Relaxed crystal structures

PbBeGeO4 (Cm), relaxed in r2SCAN:
{"group": "Cm", "cell": {"a": 8.62, "b": 5.357, "c": 4.897, "beta": 123.12}, "sites": [["Pb", "2a", 0, 0, 0], ["Be", "2a", 0.255, 0, 0.7236], ["Ge", "2a", 0.5021, 0, 0.4705], ["O", "2a", 0.2901, 0, 0.0846], ["O", "2a", 0.4577, 0, 0.7776], ["O", "4b", 0.1273, 0.2348, 0.4945]]}

AlGeSbO6 (P42nm), relaxed in r2SCAN:
{"group": "P4_2nm", "cell": {"a": 4.487, "c": 8.828}, "sites": [["Sb", "2a", 0, 0, 0.002], ["Al", "2a", 0, 0, 0.3353], ["Ge", "2a", 0, 0, 0.6677], ["O", "4c", 0.3125, 0.3125, 0.0021], ["O", "4c", 0.3024, 0.3024, 0.329], ["O", "4c", 0.301, 0.301, 0.6733]]}

AlGeSbO6 (P312), relaxed in r2SCAN:
{"group": "P312", "cell": {"a": 4.816, "c": 4.309}, "sites": [["Sb", "1a", 0, 0, 0], ["Al", "1d", "1/3", "2/3", 0.5], ["Ge", "1f", "2/3", "1/3", 0.5], ["O", "6l", 0.3437, -0.0001, 0.2627]]}

AlGeSbO6 (P312), relaxed in r2SCAN:
{"group": "P312", "cell": {"a": 4.909, "c": 4.246}, "sites": [["Al", "1a", 0, 0, 0], ["Sb", "1d", "1/3", "2/3", 0.5], ["Ge", "1f", "2/3", "1/3", 0.5], ["O", "6l", 0.3406, 0.0116, 0.2543]]}

BeAl2GeO6 (P21), relaxed in r2SCAN:
{"group": "P2_1", "cell": {"a": 5.585, "b": 4.407, "c": 7.061, "beta": 101.59}, "sites": [["Al", "2a", 0.9098, 0.0037, 0.6589], ["Ge", "2a", 0.4249, 0.0062, 0.6553], ["Al", "2a", 0.2519, 0, 0.0364], ["Be", "2a", 0.1957, 0.5681, 0.7849], ["O", "2a", 0.197, 0.2111, 0.785], ["O", "2a", 0.9912, 0.7346, 0.881], ["O", "2a", 0.4545, 0.7366, 0.8774], ["O", "2a", 0.1411, 0.7547, 0.5679], ["O", "2a", 0.6954, 0.2224, 0.7698], ["O", "2a", 0.6425, 0.7743, 0.5498]]}

BeAl2GeO6 (Pmn21), relaxed in r2SCAN:
{"group": "Pmn2_1", "cell": {"a": 8.124, "b": 4.779, "c": 4.44}, "sites": [["Ge", "2a", 0, 0.2641, 0], ["Al", "4b", 0.1941, 0.7425, -0.0089], ["Be", "2a", 0, 0.8929, 0.5626], ["O", "2a", 0, 0.9204, 0.2108], ["O", "2a", 0, 0.6038, 0.7728], ["O", "4b", 0.1531, 0.0668, 0.7319], ["O", "4b", 0.1691, 0.4189, 0.2115]]}
